Relaxed structures from a DFT study of these cases:
- an O vacancy with added N near the interface of amorphous HfO2 on amorphous InGa3Zn2O8
- an O vacancy near the interface of amorphous HfO2 on amorphous InGa3Zn2O8

They can include metastable forms and reference structures, such as a clean host or a free molecule. Learned potentials proposed many of the starting structures, and made any amorphous part.

A periodic cell (Ga30Hf40In10NO159Zn20, charge +4, net moment 1 μB), relaxed in HSE06:
260
Lattice="11 0 0 0 11 0 0 0 25.96" pbc="T T T"
Ga 0.834 4.828 0.235
O 0.635 1.32 0.384
O 4.416 5.824 0.583
Ga 1.815 9.335 0.568
O 4.306 10.996 0.662
O 0.57 7.998 0.811
O 3.478 8.474 0.856
O 10.269 5.812 0.955
Zn 4.819 1.893 1.067
In 9.757 2.4 1.123
O 7.706 9.944 1.315
O 1.838 5.467 1.691
Zn 7.304 0.809 1.756
O 7.135 5.759 1.783
Zn 7.056 7.91 1.807
In 9.769 9.788 1.868
O 1.011 10.332 1.941
Ga 1.416 1.256 2.147
Ga 4.501 9.742 2.085
O 3.164 1.999 2.191
O 6.319 2.478 2.229
Ga 0.552 6.745 2.294
O 9.009 7.751 2.311
O 0.601 2.991 2.391
In 3.511 6.717 2.394
O 9.343 0.839 2.515
Ga 8.911 5.588 2.535
O 8.939 3.699 2.566
Zn 2.629 3.802 2.725
Zn 5.985 4.371 2.68
O 5.214 8.031 2.852
O 5.763 10.967 3.003
O 1.78 7.827 3.118
O 4.233 4.888 3.369
O 3.333 10.142 3.448
O 10.612 5.772 3.552
Zn 4.071 0.962 3.698
Ga 1.532 9.613 3.725
Zn 7.821 2.671 3.762
Ga 0.156 4.033 3.884
O 10.292 9.588 3.985
O 1.185 0.71 4.079
O 8.216 6.03 4.296
In 10.121 0.713 4.543
In 9.046 7.925 4.498
Ga 6.738 10.594 4.483
O 1.892 4.229 4.58
Ga 5.427 7.835 4.712
O 7.092 8.833 4.673
O 6.543 3.658 4.843
O 3.481 6.867 4.899
O 8.03 0.934 4.955
O 10.205 2.922 5.018
Ga 3.445 5.031 5.171
O 3.731 1.911 5.27
Ga 7.232 5.185 5.54
O 1.616 9.268 5.582
O 5.912 6.413 5.724
O 5.902 0.167 6.011
In 1.955 1.189 6.001
Zn 5.121 2.892 6.096
Ga 2.769 8.001 6.129
O 4.581 8.65 6.358
O 9.716 7.864 6.465
O 10.812 0.269 6.568
Zn 0.021 9.265 6.691
Ga 7.455 1.022 6.799
Ga 10.476 3.337 6.789
O 4.113 4.483 6.831
Ga 4.756 10.323 7.136
O 1.092 2.588 7.274
O 7.934 5.141 7.259
O 10.527 5.085 7.282
Zn 5.653 7.185 7.426
O 3.048 10.963 7.403
O 6.351 2.319 7.514
O 9.119 2.272 7.575
Ga 9.127 6.56 7.611
O 2.061 7.412 7.722
O 8.314 10.7 7.817
Ga 9.927 0.59 8.205
Zn 0.943 5.865 8.184
O 7.38 7.58 8.293
In 7.731 3.56 8.644
O 0.423 9.782 8.675
O 5.78 10.37 8.655
Ga 4.252 4.609 8.753
O 4.565 6.575 8.922
Ga 7.458 9.358 8.888
Ga 2.223 10.272 8.902
Zn 1.835 2.521 8.97
Zn 5.487 1.477 9.166
O 3.817 2.82 9.188
O 10.204 6.854 9.199
O 2.367 5.405 9.528
Ga 2.859 7.339 9.458
O 6.068 4.559 9.646
O 3.484 9.121 9.604
O 2.03 0.712 9.995
O 9.913 0.958 10.035
O 7.205 1.99 10.026
Ga 10.74 8.644 9.998
O 8.962 9.231 10.135
In 6.332 6.602 10.219
O 8.877 4.137 10.461
O 1.35 7.803 10.627
O 6.445 8.809 10.553
O 1.034 3.047 10.655
Ga 9.581 5.854 10.667
Ga 4.872 9.852 10.697
O 4.927 0.68 10.866
Ga 8.314 0.913 10.996
Zn 0.516 0.43 11.111
In 3.373 1.944 11.222
Ga 1.786 4.659 11.195
O 8.159 6.792 11.243
Zn 7.096 3.481 11.442
O 0.066 5.333 11.63
O 3.456 3.997 11.698
Ga 7.988 8.704 11.707
In 10.213 3.142 11.921
O 5.089 6.64 11.907
O 0.084 9.602 11.866
O 7.992 10.608 12.263
O 4.505 9.353 12.43
O 8.165 2.095 12.498
Ga 1.097 8.066 12.508
Ga 4.603 5.06 12.568
O 10.828 1.292 12.747
O 2.703 0.94 12.91
O 6.119 4.068 12.948
O 2.163 6.424 12.958
Zn 5.662 8.023 13.21
Zn 10.003 10.478 13.23
O 1.261 3.671 13.281
O 10.56 7.345 13.361
O 7.57 8.218 13.441
Zn 3.376 10.234 13.58
O 9.722 4.232 13.697
Hf 0.348 5.5 13.786
Hf 7.355 0.879 14.055
Hf 1.383 1.881 14.055
O 1.995 8.677 14.14
O 4.336 5.252 14.467
Zn 8.857 7.242 14.471
O 5.61 2.051 14.756
Hf 3.139 6.936 14.757
O 8.813 10.695 14.782
O 0.471 0.002 15.046
Hf 5.847 4.037 14.973
O 4.917 7.918 15.07
O 6.037 10.641 15.211
O 8.331 2.151 15.322
O 7.511 5.075 15.336
O 1.708 5.593 15.407
O 2.815 2.309 15.526
O 3.235 10.534 15.512
O 0.044 2.434 15.599
O 10.152 5.9 15.566
Hf 9.379 3.938 15.681
Hf 1.41 9.547 16.016
Hf 9.839 0.857 16.087
Hf 4.482 0.971 16.086
O 7.827 7.644 16.253
Hf 6.161 8.99 16.335
O 2.52 7.742 16.622
O 10.902 8.13 16.675
Hf 0.667 6.247 17.019
Hf 1.779 3.091 17.12
O 0.008 4.173 17.139
O 5.739 4.182 17.134
Hf 7.244 5.801 17.278
O 8.543 4.346 17.548
O 10.159 10.421 17.486
O 5.881 1.208 17.566
O 5.579 7.106 17.66
Hf 9.143 8.537 17.77
O 4.935 9.759 17.793
O 7.496 9.76 17.807
O 2.104 10.199 17.834
O 9.449 1.86 17.881
O 3.499 2.054 17.9
O 2.203 4.897 18.102
Hf 3.321 8.63 18.355
O 1.008 1.84 18.464
Hf 5.298 2.825 18.689
O 8.286 6.878 18.658
N 4.834 7.022 18.783
Hf 9.974 3.647 18.896
O 10.722 5.857 18.891
Hf 10.036 0.451 19.245
O 1.809 7.545 19.231
Hf 6.423 10.991 19.229
Hf 2.604 0.687 19.369
O 5.08 5.942 19.433
O 10.141 8.53 19.53
O 6.936 2.14 19.719
O 4.607 1.006 19.943
Hf 1.549 5.579 19.928
O 8.678 4.548 20.137
O 3.155 9.673 20.119
O 8.344 10.807 20.101
O 0.745 10.931 20.23
O 0.541 3.914 20.348
O 9.778 2.102 20.472
O 4.632 3.576 20.455
Hf 9.396 6.491 20.453
Hf 0.878 8.862 20.648
O 6.127 9.824 20.93
O 2.37 1.872 21.064
Hf 7.639 3.204 21.34
O 0.325 6.818 21.306
O 8.061 7.715 21.317
Hf 4.706 5.337 21.546
O 2.692 5.762 21.543
Hf 0.474 2.267 21.604
Hf 8.099 9.649 21.844
O 6.67 4.918 21.915
Hf 4.348 9.13 21.895
Hf 4.24 2.046 22.028
O 5.252 7.258 22.01
O 10.287 9.499 21.962
O 2.265 8.482 22.149
O 9.113 5.663 22.416
O 4.208 0.045 22.514
O 6.24 2.165 22.513
O 8.718 2.814 22.977
O 4.16 3.972 22.97
Hf 7.294 6.678 22.982
O 0.461 3.49 23.136
Hf 1.585 6.795 23.092
O 0.438 0.932 23.232
O 7.252 8.687 23.502
O 8.692 10.749 23.509
Hf 10.682 10.152 23.817
Hf 9.618 4.418 23.945
O 3.15 1.73 24.023
O 0.321 8.194 23.977
O 4.284 8.998 23.975
O 3.142 6.365 24.25
O 5.82 5.957 24.401
Hf 7.104 2.185 24.465
O 0.313 5.79 24.525
Hf 3.911 10.906 24.602
O 6.075 0.301 24.674
Hf 1.26 2.197 24.692
O 8.52 6.45 24.717
Hf 4.118 4.495 24.938
O 1.902 10.284 24.961
O 7.998 3.913 25.09
Hf 7.505 9.964 25.185
Hf 4.649 7.486 25.293
O 5.409 2.997 25.434
Hf 10.188 7.34 25.443
O 10.654 3.48 25.538
O 2.304 3.827 25.503
O 9.614 9.387 25.524
O 8.227 1.25 25.884
Zn 7.121 5.429 25.877
O 6.318 8.348 25.952

A periodic cell (Ga30Hf40In10NO159Zn20, charge +4, net moment 1 μB), relaxed in HSE06:
260
Lattice="11 0 0 0 11 0 0 0 25.96" pbc="T T T"
Ga 0.824 4.828 0.234
O 0.628 1.322 0.374
O 4.397 5.825 0.579
Ga 1.81 9.331 0.563
O 4.306 0 0.657
O 0.582 7.979 0.796
O 3.477 8.476 0.852
O 10.259 5.809 0.958
Zn 4.812 1.897 1.068
In 9.744 2.402 1.116
O 7.693 9.946 1.316
O 1.83 5.46 1.692
Zn 7.293 0.811 1.756
O 7.127 5.761 1.787
Zn 7.05 7.91 1.803
In 9.758 9.795 1.866
O 0.999 10.328 1.933
Ga 1.405 1.255 2.139
Ga 4.496 9.742 2.081
O 3.155 1.999 2.186
O 6.312 2.481 2.227
Ga 0.545 6.742 2.292
O 9.009 7.755 2.303
O 0.59 2.988 2.387
In 3.503 6.718 2.391
O 9.334 0.843 2.511
Ga 8.906 5.587 2.535
O 8.93 3.698 2.565
Zn 2.623 3.801 2.724
Zn 5.98 4.372 2.692
O 5.207 8.031 2.851
O 5.753 10.969 3.004
O 1.771 7.827 3.115
O 4.224 4.889 3.368
O 3.322 10.142 3.438
O 10.606 5.77 3.552
Zn 4.059 0.961 3.695
Ga 1.523 9.613 3.722
Zn 7.817 2.67 3.764
Ga 0.151 4.03 3.882
O 10.286 9.59 3.981
O 1.179 0.708 4.074
O 8.211 6.035 4.293
In 10.116 0.715 4.542
In 9.042 7.928 4.495
Ga 6.731 10.595 4.482
O 1.886 4.224 4.578
Ga 5.421 7.836 4.71
O 7.087 8.835 4.668
O 6.537 3.664 4.837
O 3.473 6.867 4.9
O 8.025 0.935 4.955
O 10.201 2.922 5.018
Ga 3.436 5.032 5.171
O 3.725 1.907 5.27
Ga 7.228 5.189 5.539
O 1.611 9.269 5.58
O 5.907 6.416 5.725
O 5.898 0.168 6.012
In 1.949 1.183 6.001
Zn 5.115 2.891 6.095
Ga 2.764 8.002 6.133
O 4.576 8.652 6.356
O 9.711 7.866 6.463
O 10.808 0.268 6.565
Zn 0.019 9.264 6.695
Ga 7.453 1.02 6.8
Ga 10.477 3.336 6.79
O 4.107 4.481 6.829
Ga 4.753 10.323 7.137
O 1.089 2.583 7.277
O 7.934 5.144 7.255
O 10.528 5.086 7.28
Zn 5.648 7.189 7.427
O 3.044 10.962 7.406
O 6.35 2.321 7.511
O 9.118 2.272 7.575
Ga 9.13 6.559 7.609
O 2.056 7.416 7.727
O 8.314 10.7 7.82
Ga 9.927 0.59 8.204
Zn 0.94 5.865 8.192
O 7.373 7.583 8.299
In 7.731 3.562 8.642
O 0.423 9.787 8.678
O 5.78 10.372 8.652
Ga 4.249 4.61 8.752
O 4.558 6.576 8.92
Ga 7.457 9.361 8.894
Ga 2.224 10.273 8.909
Zn 1.837 2.519 8.974
Zn 5.49 1.475 9.163
O 3.818 2.821 9.191
O 10.201 6.856 9.198
O 2.361 5.404 9.534
Ga 2.854 7.339 9.466
O 6.066 4.564 9.64
O 3.486 9.121 9.606
O 2.039 0.714 10.005
O 9.913 0.955 10.034
O 7.206 1.992 10.024
Ga 10.742 8.648 10.003
O 8.963 9.23 10.143
In 6.33 6.608 10.215
O 8.873 4.144 10.457
O 1.012 3.045 10.647
O 1.348 7.808 10.634
O 6.445 8.819 10.562
Ga 9.575 5.86 10.668
Ga 4.866 9.852 10.708
O 4.936 0.681 10.866
Ga 8.315 0.916 10.994
Zn 0.515 0.444 11.111
In 3.386 1.943 11.229
Ga 1.771 4.647 11.197
O 8.152 6.795 11.249
Zn 7.094 3.489 11.435
O 0.059 5.342 11.631
O 3.449 3.999 11.7
Ga 7.987 8.705 11.716
In 10.203 3.151 11.933
O 5.076 6.658 11.894
O 0.097 9.612 11.872
O 8.001 10.614 12.27
O 4.489 9.361 12.437
O 8.175 2.106 12.492
Ga 1.098 8.078 12.524
Ga 4.597 5.076 12.553
O 10.83 1.292 12.756
O 2.723 0.95 12.928
O 6.122 4.098 12.931
O 2.155 6.445 12.97
Zn 5.652 8.032 13.21
Zn 10.008 10.471 13.227
O 1.245 3.683 13.261
O 10.549 7.356 13.364
O 7.563 8.221 13.453
Zn 3.367 10.23 13.61
O 9.705 4.248 13.705
Hf 0.339 5.514 13.787
Hf 1.384 1.893 14.048
Hf 7.38 0.892 14.056
O 1.996 8.693 14.172
O 4.337 5.276 14.452
Zn 8.833 7.22 14.481
O 5.635 2.072 14.718
Hf 3.137 6.944 14.766
O 8.848 10.703 14.784
Hf 5.847 4.062 14.96
O 0.534 0.028 15.085
O 4.906 7.963 15.072
O 6.059 10.662 15.2
O 8.35 2.155 15.325
O 7.492 5.098 15.361
O 1.696 5.592 15.403
O 2.821 2.353 15.509
O 3.278 10.548 15.549
O 0.053 2.459 15.592
O 10.141 5.909 15.574
Hf 9.359 3.956 15.689
Hf 4.477 1.032 16.05
Hf 9.877 0.863 16.089
Hf 1.433 9.548 16.081
O 7.782 7.646 16.279
Hf 6.174 9.028 16.318
O 2.52 7.716 16.632
O 10.909 8.123 16.672
Hf 0.666 6.239 17.023
Hf 1.764 3.074 17.119
O 5.706 4.121 17.107
O 10.987 4.164 17.155
Hf 7.194 5.81 17.338
O 5.211 7.043 17.526
O 10.243 10.416 17.474
O 5.858 1.159 17.555
O 8.508 4.367 17.556
Hf 9.161 8.543 17.755
O 7.557 9.811 17.764
O 9.452 1.849 17.883
O 3.495 2.019 17.876
O 5.032 9.657 17.915
O 2.218 10.086 17.878
O 2.192 4.883 18.089
O 1.027 1.756 18.42
Hf 3.439 8.445 18.374
Hf 5.289 2.8 18.675
N 5.437 6.417 18.705
O 8.283 6.9 18.654
Hf 9.95 3.647 18.902
O 10.709 5.851 18.898
Hf 10.061 0.434 19.238
O 1.768 7.533 19.198
Hf 6.434 10.962 19.215
Hf 2.632 0.617 19.34
O 4.447 6.678 19.535
O 10.133 8.546 19.524
O 6.932 2.155 19.71
Hf 1.551 5.574 19.918
O 4.61 1.037 19.964
O 8.668 4.556 20.141
O 3.221 9.593 20.117
O 8.351 10.805 20.092
O 0.782 10.902 20.217
O 4.63 3.739 20.347
O 0.547 3.897 20.311
O 9.805 2.085 20.461
Hf 9.393 6.501 20.457
Hf 0.901 8.843 20.626
O 6.136 9.821 20.935
O 2.379 1.872 21.028
Hf 7.598 3.232 21.334
O 0.316 6.823 21.301
O 8.053 7.721 21.315
Hf 0.49 2.266 21.587
Hf 4.652 5.366 21.581
O 2.634 5.731 21.578
Hf 8.118 9.656 21.84
O 6.636 4.954 21.875
Hf 4.358 9.124 21.894
Hf 4.215 2.027 22.016
O 10.292 9.508 21.953
O 5.272 7.261 22.098
O 2.261 8.473 22.155
O 9.097 5.664 22.412
O 4.199 0.045 22.507
O 6.206 2.19 22.498
O 8.679 2.829 22.966
O 4.149 3.975 22.955
Hf 7.28 6.689 22.985
O 0.441 3.49 23.122
Hf 1.565 6.795 23.097
O 0.445 0.932 23.217
O 7.278 8.694 23.508
O 8.699 10.76 23.509
Hf 10.684 10.155 23.81
Hf 9.602 4.421 23.942
O 3.139 1.734 23.994
O 0.296 8.194 23.975
O 4.274 9.01 23.987
O 3.143 6.365 24.236
O 5.82 5.937 24.417
Hf 7.093 2.185 24.454
O 0.3 5.79 24.529
Hf 3.903 10.911 24.601
O 6.069 0.303 24.654
Hf 1.247 2.203 24.682
O 8.514 6.433 24.719
Hf 4.112 4.499 24.939
O 1.895 10.287 24.958
O 7.997 3.897 25.104
Hf 7.505 9.975 25.185
Hf 4.648 7.487 25.285
O 5.396 2.993 25.425
Hf 10.172 7.344 25.448
O 10.646 3.479 25.53
O 2.295 3.828 25.494
O 9.612 9.394 25.532
O 8.211 1.242 25.877
Zn 7.119 5.417 25.884
O 6.318 8.346 25.943

A periodic cell (Ga30Hf40In10NO159Zn20, charge +3, net moment 2 μB), relaxed in HSE06:
260
Lattice="11 0 0 0 11 0 0 0 25.96" pbc="T T T"
Ga 0.853 4.829 0.23
O 0.655 1.326 0.385
O 4.418 5.838 0.605
Ga 1.823 9.355 0.568
O 4.317 10.995 0.662
O 0.531 8.058 0.844
O 10.294 5.83 0.947
O 3.477 8.477 0.854
Zn 4.844 1.88 1.084
In 9.774 2.408 1.119
O 7.744 9.944 1.305
O 1.848 5.481 1.686
Zn 7.335 0.805 1.76
O 7.138 5.759 1.797
Zn 7.065 7.922 1.8
In 9.799 9.776 1.856
O 1.042 10.353 1.954
Ga 4.508 9.748 2.085
Ga 1.431 1.268 2.15
O 3.182 2.004 2.199
O 6.349 2.479 2.238
Ga 0.557 6.755 2.289
O 9.002 7.744 2.331
O 0.617 3.001 2.39
In 3.518 6.727 2.402
O 9.365 0.844 2.512
Ga 8.918 5.609 2.544
O 8.969 3.715 2.57
Zn 2.632 3.808 2.728
Zn 5.991 4.37 2.7
O 5.221 8.043 2.851
O 5.775 10.973 2.999
O 1.79 7.838 3.111
O 4.232 4.892 3.373
O 3.352 10.144 3.464
O 10.623 5.785 3.551
Zn 4.078 0.966 3.712
Ga 1.548 9.622 3.732
Zn 7.842 2.688 3.767
Ga 0.146 4.04 3.878
O 10.294 9.594 3.977
O 1.195 0.728 4.091
O 8.233 6.032 4.313
In 10.124 0.715 4.545
In 9.038 7.939 4.506
Ga 6.737 10.613 4.492
O 1.884 4.23 4.579
Ga 5.418 7.86 4.715
O 7.087 8.851 4.681
O 6.546 3.675 4.836
O 3.475 6.876 4.897
O 8.03 0.948 4.96
O 10.192 2.937 5.018
Ga 3.433 5.04 5.171
O 3.734 1.948 5.263
Ga 7.228 5.201 5.546
O 1.602 9.258 5.58
O 5.913 6.437 5.719
O 5.892 0.185 6.016
In 1.95 1.255 6.006
Zn 5.12 2.923 6.104
Ga 2.754 7.995 6.138
O 4.563 8.668 6.353
O 9.704 7.876 6.469
O 10.804 0.288 6.567
Zn 0.011 9.277 6.687
Ga 7.451 1.042 6.809
Ga 10.441 3.357 6.794
O 4.107 4.511 6.825
Ga 4.732 10.343 7.137
O 1.064 2.629 7.281
O 7.923 5.149 7.263
O 10.508 5.1 7.307
Zn 5.641 7.203 7.423
O 3.022 10.993 7.381
O 6.338 2.336 7.519
O 9.096 2.278 7.58
Ga 9.109 6.575 7.62
O 2.022 7.406 7.716
O 8.301 10.709 7.816
Ga 9.919 0.585 8.215
Zn 0.907 5.867 8.256
O 7.374 7.597 8.281
In 7.712 3.577 8.668
O 0.369 9.804 8.667
O 5.76 10.376 8.652
Ga 4.231 4.647 8.76
O 4.537 6.611 8.905
Ga 7.437 9.373 8.891
Ga 2.174 10.317 8.879
Zn 1.772 2.615 8.995
Zn 5.444 1.557 9.174
O 3.772 2.868 9.16
O 10.169 6.872 9.218
Ga 2.829 7.368 9.451
O 3.439 9.153 9.539
O 6.038 4.593 9.615
O 2.344 5.454 9.59
O 1.942 0.752 9.96
O 9.888 0.978 10.041
Ga 10.695 8.668 10.005
O 7.17 2.023 10.053
In 6.318 6.621 10.206
O 8.926 9.277 10.152
O 8.849 4.155 10.465
O 6.41 8.814 10.534
O 1.308 7.84 10.616
Ga 4.843 9.891 10.624
O 1.09 3.112 10.724
Ga 9.538 5.872 10.694
O 4.831 0.716 10.803
Ga 8.289 0.924 11.004
Zn 0.477 0.429 11.134
In 3.284 1.982 11.203
Ga 1.813 4.762 11.33
O 8.129 6.835 11.25
Zn 7.143 3.49 11.498
O 3.485 4.002 11.719
O 10.989 5.314 11.666
Ga 7.943 8.77 11.727
O 5.074 6.618 11.883
O 0.037 9.604 11.888
In 10.225 3.152 11.973
O 7.788 10.656 12.237
O 4.418 9.344 12.322
O 8.239 2.113 12.495
Ga 1.055 8.045 12.498
Ga 4.674 5.025 12.569
O 10.854 1.296 12.781
O 2.679 0.945 12.888
O 2.099 6.346 12.859
O 6.168 4.054 13.005
Zn 5.621 8.062 13.115
O 1.234 3.677 13.321
O 10.522 7.348 13.382
Zn 10.174 10.467 13.395
O 7.531 8.247 13.453
Zn 3.36 10.229 13.533
O 9.671 4.224 13.771
Hf 0.273 5.491 13.826
Hf 7.34 0.893 14.042
Hf 1.419 1.889 14.094
O 1.978 8.627 14.094
O 4.308 5.236 14.444
Zn 8.823 7.267 14.485
Hf 3.134 6.924 14.681
O 5.617 2.053 14.815
O 8.798 10.718 14.764
O 4.857 7.974 14.912
Hf 5.788 4.031 15.054
O 6.009 10.651 15.122
O 0.433 10.925 15.056
O 8.332 2.171 15.344
O 7.415 5.109 15.445
O 1.668 5.622 15.375
O 3.161 10.57 15.435
O 2.827 2.309 15.566
O 10.118 5.915 15.605
O 0.099 2.388 15.655
Hf 9.249 4.008 15.768
Hf 4.544 0.846 16.134
Hf 9.826 0.882 16.094
Hf 1.473 9.509 16.055
O 7.856 7.66 16.267
Hf 6.163 8.943 16.256
O 2.58 7.701 16.563
O 10.924 8.121 16.714
Hf 0.67 6.229 17.02
Hf 1.744 3.001 17.143
O 5.603 4.198 17.163
O 10.962 4.151 17.159
Hf 7.037 5.956 17.412
O 5.402 7.445 17.452
O 4.822 9.981 17.525
O 10.12 10.43 17.496
O 5.985 1.27 17.583
O 8.433 4.443 17.636
Hf 9.138 8.555 17.776
O 7.447 9.756 17.806
O 9.471 1.892 17.895
O 3.514 1.979 17.933
O 2.201 10.025 17.865
O 2.199 4.83 18.062
Hf 3.646 8.402 18.223
O 1.04 1.647 18.444
Hf 5.287 2.821 18.698
O 8.258 6.932 18.7
Hf 9.915 3.692 18.908
O 10.742 5.845 18.912
O 1.919 7.482 19.141
Hf 6.542 0.056 19.225
Hf 10.185 0.479 19.227
Hf 2.719 0.527 19.323
N 5.625 5.901 19.348
O 10.187 8.482 19.521
O 4.482 6.355 19.559
O 6.975 2.183 19.745
Hf 1.616 5.55 19.895
O 4.687 1.002 19.966
O 3.436 9.511 20.021
O 8.448 10.822 20.069
O 8.709 4.582 20.226
O 0.874 10.818 20.21
O 0.6 3.877 20.277
O 9.854 2.093 20.48
O 4.635 3.615 20.483
Hf 9.436 6.525 20.463
Hf 0.986 8.775 20.532
O 6.218 9.836 20.907
O 2.425 1.805 21.024
O 0.388 6.811 21.277
O 8.082 7.722 21.33
Hf 7.638 3.224 21.372
Hf 0.556 2.286 21.577
O 2.665 5.664 21.595
Hf 4.693 5.301 21.669
Hf 8.174 9.665 21.815
Hf 4.442 9.11 21.853
O 10.331 9.48 21.937
Hf 4.258 2.007 22.014
O 6.684 4.911 21.992
O 5.311 7.233 22.065
O 2.334 8.455 22.087
O 4.253 0.017 22.502
O 6.255 2.161 22.534
O 9.163 5.715 22.457
O 8.735 2.822 22.992
O 4.179 3.927 23.03
Hf 7.321 6.702 22.997
O 0.494 3.494 23.125
Hf 1.626 6.799 23.071
O 0.474 0.938 23.212
O 7.283 8.716 23.492
O 8.732 10.766 23.487
Hf 10.72 10.15 23.767
Hf 9.651 4.415 23.938
O 3.166 1.701 24.003
O 0.38 8.199 23.973
O 4.296 8.985 23.975
O 3.184 6.348 24.234
O 5.84 5.953 24.434
Hf 7.121 2.198 24.477
O 0.351 5.793 24.523
Hf 3.939 10.888 24.59
O 6.101 0.309 24.682
Hf 1.284 2.184 24.684
O 8.527 6.489 24.751
Hf 4.141 4.497 24.987
O 1.924 10.295 24.96
O 8.032 3.924 25.1
Hf 7.542 9.971 25.166
Hf 4.667 7.493 25.292
Hf 10.222 7.348 25.419
O 5.434 2.999 25.466
O 10.68 3.482 25.533
O 2.327 3.811 25.52
O 9.638 9.393 25.488
O 8.252 1.258 25.885
Zn 7.156 5.437 25.89
O 6.331 8.365 25.949
